Relaxed structures: P63/mmc WS2(0001) on I-42m Cu2CdGeTe4(103)

8 cells of WS2(0001) on 1 of Cu2CdGeTe4(103), with [11-20] along [010]; the film is strained by +0.2% and −2.9% in the plane and +1.2% along its normal. The learned potential PET-MAD placed the film on the substrate, for up to three pairs of terminations. DFT then relaxed up to 6 Å on each side of the interface, with the rest of the substrate held and the rest of the film rigid, and the same atoms of each slab alone.

The interface (7 Cd, 14 Cu, 7 Ge, 64 S, 28 Te and 32 W atoms), relaxed in r2SCAN+rVV10:
152
Lattice="6.1527 0 0 -3.0763 10.991 0 0 0 60.48" pbc="T T F"
Te 1.356 1.466 6.624
Te -1.518 8.218 7.455
Ge -2.588 10.467 7.811
Te 4.886 4.279 8.241
Cd 3.135 2.147 8.734
Cu 3.491 6.329 8.653
Te 1.53 10.705 9.35
Cu -0.141 8.735 9.577
Te 1.401 6.702 9.949
Ge 0.008 4.538 10.487
Te 1.484 2.442 11.057
Cu -0.011 0.377 11.313
Te -1.474 9.409 11.67
Cd 3.076 7.142 12.161
Te 4.702 4.884 12.659
Cu 3.076 2.938 12.996
Te 4.527 0.844 13.239
Ge 0 9.725 13.832
Te 1.45 7.614 14.425
Cu 0 5.521 14.667
Te 1.626 3.575 15.005
Cd 0 1.317 15.502
Te -1.45 10.05 16
Cu 3.076 8.104 16.338
Te -1.626 6.011 16.58
Ge 3.076 3.9 17.173
Te 4.527 1.789 17.766
Cu 0 10.687 18.008
Te 1.626 8.741 18.346
Cd 0 6.483 18.844
Te 1.626 4.225 19.341
Cu 0 2.279 19.679
Te 1.45 0.186 19.922
Ge 3.076 9.066 20.515
Te -1.626 6.956 21.107
Cu 3.076 4.862 21.35
Te 4.702 2.917 21.688
Cd 3.076 0.658 22.185
Te 1.626 9.391 22.683
Cu 0 7.445 23.02
Te 1.45 5.352 23.263
Ge 0 3.242 23.856
Te 1.458 1.139 24.434
Cu 3.065 10.048 24.702
Te -1.478 8.056 24.991
Cd 3.053 5.804 25.578
Te 4.647 3.505 26.012
Cu 2.876 1.651 26.5
Te 1.375 10.576 26.558
Ge 0.066 8.34 27.092
Cu 0.4 3.953 27.546
Te 1.441 6.221 27.9
Cd 0.515 0.18 28.166
Te 1.931 2.428 28.733
Te -1.327 8.86 29.201
Cu 2.922 7.269 29.674
S 2.654 1.448 32.031
S 5.723 1.453 32.019
S 1.107 4.201 31.991
S 4.195 4.198 31.989
S -0.422 6.954 32.004
S 2.664 6.978 31.961
S 1.112 9.73 32.024
S -1.983 9.738 32.071
W 1.113 2.388 33.589
W 4.188 2.39 33.593
W -0.424 5.134 33.577
W 2.651 5.134 33.556
W -1.957 7.885 33.584
W 1.113 7.888 33.572
W -0.425 10.635 33.622
W 2.637 10.641 33.633
S 2.651 6.95 35.14
S 2.649 1.476 35.185
S 5.726 1.484 35.186
S 1.12 4.22 35.152
S 4.183 4.223 35.152
S -0.419 6.955 35.157
S -1.967 9.695 35.195
S 1.105 9.687 35.191
S 1.111 2.404 38.299
S 4.187 2.404 38.299
S -0.427 5.152 38.299
S 2.649 5.152 38.299
S -1.966 7.899 38.299
S 1.111 7.899 38.299
S -0.427 10.647 38.299
S 2.649 10.647 38.299
W 2.649 1.48 39.875
W 5.725 1.48 39.875
W 1.111 4.228 39.875
W 4.187 4.228 39.875
W -0.428 6.976 39.875
W 2.649 6.976 39.875
W -1.966 9.724 39.875
W 1.11 9.724 39.875
S 1.111 2.403 41.451
S 4.187 2.403 41.451
S -0.427 5.151 41.451
S 2.649 5.151 41.451
S -1.966 7.899 41.451
S 1.111 7.899 41.451
S -0.427 10.646 41.451
S 2.649 10.646 41.451
S 2.65 1.487 44.588
S 5.727 1.487 44.588
S 1.112 4.235 44.588
S 4.188 4.235 44.588
S -0.426 6.983 44.588
S 2.65 6.983 44.588
S -1.964 9.73 44.588
S 1.112 9.73 44.588
W 1.112 2.41 46.163
W 4.188 2.41 46.163
W -0.426 5.158 46.163
W 2.65 5.158 46.163
W -1.965 7.906 46.163
W 1.112 7.906 46.163
W -0.426 10.654 46.163
W 2.65 10.654 46.163
S 2.65 1.487 47.739
S 5.727 1.487 47.739
S 1.112 4.235 47.739
S 4.189 4.235 47.739
S -0.426 6.983 47.739
S 2.65 6.983 47.739
S -1.964 9.731 47.739
S 1.112 9.731 47.739
S 1.106 2.407 50.795
S 4.183 2.407 50.795
S -0.432 5.155 50.795
S 2.644 5.155 50.795
S -1.97 7.903 50.795
S 1.106 7.903 50.795
S -0.432 10.651 50.795
S 2.644 10.651 50.795
W 2.644 1.484 52.37
W 5.72 1.484 52.37
W 1.105 4.231 52.37
W 4.182 4.231 52.37
W -0.433 6.979 52.37
W 2.644 6.979 52.37
W -1.971 9.727 52.37
W 1.105 9.727 52.37
S 1.107 2.406 53.946
S 4.184 2.406 53.946
S -0.431 5.153 53.946
S 2.646 5.153 53.946
S -1.969 7.901 53.946
S 1.108 7.901 53.946
S -0.431 10.649 53.946
S 2.646 10.649 53.946

The strained slab of P63/mmc WS2(0001) alone (64 S and 32 W atoms), relaxed in r2SCAN+rVV10:
96
Lattice="6.1527 0 0 -3.0763 10.991 0 0 0 35.84" pbc="T T F"
S 2.653 1.456 6.963
S 5.729 1.455 6.964
S 1.114 4.204 6.964
S 4.191 4.204 6.964
S -0.424 6.951 6.964
S 2.652 6.952 6.963
S -1.963 9.699 6.964
S 1.115 9.699 6.964
W 1.115 2.381 8.541
W 4.191 2.381 8.542
W -0.423 5.129 8.542
W 2.653 5.129 8.542
W -1.962 7.877 8.542
W 1.115 7.877 8.542
W -0.424 10.625 8.542
W 2.653 10.625 8.542
S 2.653 1.456 10.12
S 5.73 1.457 10.12
S 1.115 4.204 10.12
S 4.191 4.204 10.12
S -0.424 6.952 10.12
S 2.653 6.952 10.12
S -1.961 9.699 10.12
S 1.114 9.699 10.12
S 1.119 2.38 13.199
S 4.195 2.38 13.199
S -0.42 5.127 13.199
S 2.657 5.127 13.199
S -1.958 7.875 13.199
S 1.119 7.875 13.199
S -0.42 10.623 13.199
S 2.657 10.623 13.199
W 2.657 1.456 14.774
W 5.733 1.456 14.774
W 1.118 4.204 14.774
W 4.195 4.204 14.774
W -0.42 6.952 14.774
W 2.657 6.952 14.774
W -1.958 9.699 14.774
W 1.118 9.699 14.774
S 1.119 2.379 16.35
S 4.195 2.379 16.35
S -0.42 5.127 16.35
S 2.657 5.127 16.35
S -1.958 7.874 16.35
S 1.119 7.874 16.35
S -0.42 10.622 16.35
S 2.657 10.622 16.35
S 2.658 1.463 19.487
S 5.734 1.463 19.487
S 1.12 4.21 19.487
S 4.196 4.21 19.487
S -0.418 6.958 19.487
S 2.658 6.958 19.487
S -1.956 9.706 19.487
S 1.12 9.706 19.487
W 1.12 2.386 21.062
W 4.196 2.386 21.062
W -0.419 5.134 21.062
W 2.658 5.134 21.062
W -1.957 7.882 21.062
W 1.12 7.882 21.062
W -0.419 10.63 21.062
W 2.658 10.63 21.062
S 2.658 1.463 22.638
S 5.734 1.463 22.638
S 1.12 4.211 22.638
S 4.196 4.211 22.638
S -0.418 6.959 22.638
S 2.658 6.959 22.638
S -1.956 9.706 22.638
S 1.12 9.706 22.638
S 1.114 2.383 25.694
S 4.19 2.383 25.694
S -0.424 5.131 25.694
S 2.652 5.131 25.694
S -1.962 7.879 25.694
S 1.114 7.879 25.694
S -0.424 10.626 25.694
S 2.652 10.626 25.694
W 2.651 1.459 27.27
W 5.728 1.459 27.27
W 1.113 4.207 27.27
W 4.19 4.207 27.27
W -0.425 6.955 27.27
W 2.651 6.955 27.27
W -1.963 9.703 27.27
W 1.113 9.703 27.27
S 1.115 2.381 28.845
S 4.192 2.381 28.845
S -0.423 5.129 28.845
S 2.653 5.129 28.845
S -1.961 7.877 28.845
S 1.115 7.877 28.845
S -0.423 10.625 28.845
S 2.654 10.625 28.845

The interface (7 Cd, 14 Cu, 7 Ge, 64 S, 28 Te and 32 W atoms), relaxed in r2SCAN+rVV10:
152
Lattice="6.1527 0 0 -3.0763 10.991 0 0 0 60.48" pbc="T T F"
Te 1.83 9.963 6.58
Te 2.092 5.417 7.069
Cu 3.175 0.486 7.364
Cd 0.636 7.652 7.75
Te 1.257 1.73 8.18
Cu 0.455 4.257 8.464
Ge 3.171 10.418 8.768
Te -1.648 8.208 9.333
Cu 2.824 6.182 9.396
Te 4.619 4.325 9.958
Cd 3.081 1.967 10.364
Te 1.623 10.698 10.897
Cu -0.014 8.744 11.224
Te 1.45 6.663 11.509
Ge 0 4.559 12.075
Te 1.45 2.448 12.668
Cu 0 0.354 12.911
Te -1.45 9.4 13.249
Cd 3.076 7.142 13.746
Te 4.702 4.884 14.244
Cu 3.076 2.938 14.581
Te 4.527 0.844 14.824
Ge 0 9.725 15.417
Te 1.45 7.614 16.01
Cu 0 5.521 16.252
Te 1.626 3.575 16.59
Cd 0 1.317 17.087
Te -1.45 10.05 17.585
Cu 3.076 8.104 17.923
Te -1.626 6.011 18.165
Ge 3.076 3.9 18.758
Te 4.527 1.789 19.351
Cu 0 10.687 19.593
Te 1.626 8.741 19.931
Cd 0 6.483 20.429
Te 1.626 4.225 20.926
Cu 0 2.279 21.264
Te 1.45 0.186 21.507
Ge 3.076 9.066 22.1
Te -1.626 6.956 22.692
Cu 3.076 4.862 22.935
Te 4.702 2.917 23.273
Cd 3.048 0.691 23.777
Te 1.588 9.408 24.251
Cu -0.018 7.447 24.605
Te 1.459 5.369 24.84
Ge -0.005 3.271 25.461
Te 1.394 1.111 26.019
Cu 2.865 10.115 26.367
Te -1.569 8.176 26.52
Cd 3.237 5.686 27.053
Cu 3.454 1.498 27.346
Te 4.867 3.539 27.721
Ge 0.472 8.363 28.025
Te 1.524 10.593 28.498
Te 1.398 6.338 29.078
S 2.78 0.089 32.045
S 1.241 2.836 32.047
S -1.835 8.327 32.034
S 1.239 8.34 32.049
S 5.857 0.091 32.052
S 4.317 2.837 32.05
S -0.306 5.573 32.062
S 2.789 5.567 32.065
W -0.297 1.91 33.629
W 2.779 1.909 33.627
W 1.241 4.656 33.634
W 4.318 4.651 33.647
W -0.297 7.404 33.624
W 2.778 7.403 33.62
W -1.835 10.151 33.623
W 1.242 10.156 33.629
S 2.777 0.085 35.204
S 5.859 0.085 35.206
S 1.242 2.833 35.208
S 4.317 2.825 35.214
S -0.294 5.587 35.214
S 2.777 5.587 35.213
S -1.837 8.329 35.198
S 1.242 8.33 35.202
S -0.297 1.902 38.327
S 2.779 1.902 38.327
S 1.241 4.65 38.327
S 4.317 4.65 38.327
S -0.297 7.398 38.327
S 2.779 7.398 38.327
S -1.835 10.146 38.327
S 1.241 10.146 38.327
W 2.779 0.078 39.903
W 5.855 0.078 39.903
W 1.241 2.826 39.903
W 4.317 2.826 39.903
W -0.297 5.573 39.903
W 2.779 5.573 39.903
W -1.836 8.321 39.903
W 1.241 8.321 39.903
S -0.297 1.903 41.479
S 2.779 1.903 41.479
S 1.241 4.651 41.479
S 4.317 4.651 41.479
S -0.297 7.399 41.479
S 2.779 7.399 41.479
S -1.835 10.146 41.479
S 1.241 10.146 41.479
S 2.78 0.071 44.616
S 5.857 0.071 44.616
S 1.242 2.819 44.616
S 4.318 2.819 44.616
S -0.296 5.567 44.616
S 2.78 5.567 44.616
S -1.834 8.315 44.616
S 1.242 8.315 44.616
W -0.296 1.896 46.191
W 2.78 1.896 46.191
W 1.242 4.643 46.191
W 4.318 4.643 46.191
W -0.296 7.391 46.191
W 2.78 7.391 46.191
W -1.834 10.139 46.191
W 1.242 10.139 46.191
S 2.78 0.071 47.767
S 5.857 0.071 47.767
S 1.242 2.819 47.767
S 4.319 2.819 47.767
S -0.296 5.566 47.767
S 2.78 5.566 47.767
S -1.834 8.314 47.767
S 1.242 8.314 47.767
S -0.302 1.899 50.823
S 2.775 1.899 50.823
S 1.236 4.646 50.823
S 4.313 4.646 50.823
S -0.302 7.394 50.823
S 2.774 7.394 50.823
S -1.84 10.142 50.823
S 1.236 10.142 50.823
W 2.774 0.075 52.399
W 5.85 0.075 52.399
W 1.236 2.823 52.399
W 4.312 2.823 52.399
W -0.303 5.57 52.399
W 2.774 5.57 52.399
W -1.841 8.318 52.399
W 1.236 8.318 52.399
S -0.3 1.9 53.974
S 2.776 1.9 53.974
S 1.238 4.648 53.974
S 4.314 4.648 53.974
S -0.301 7.396 53.974
S 2.776 7.396 53.974
S -1.839 10.144 53.974
S 1.238 10.144 53.974
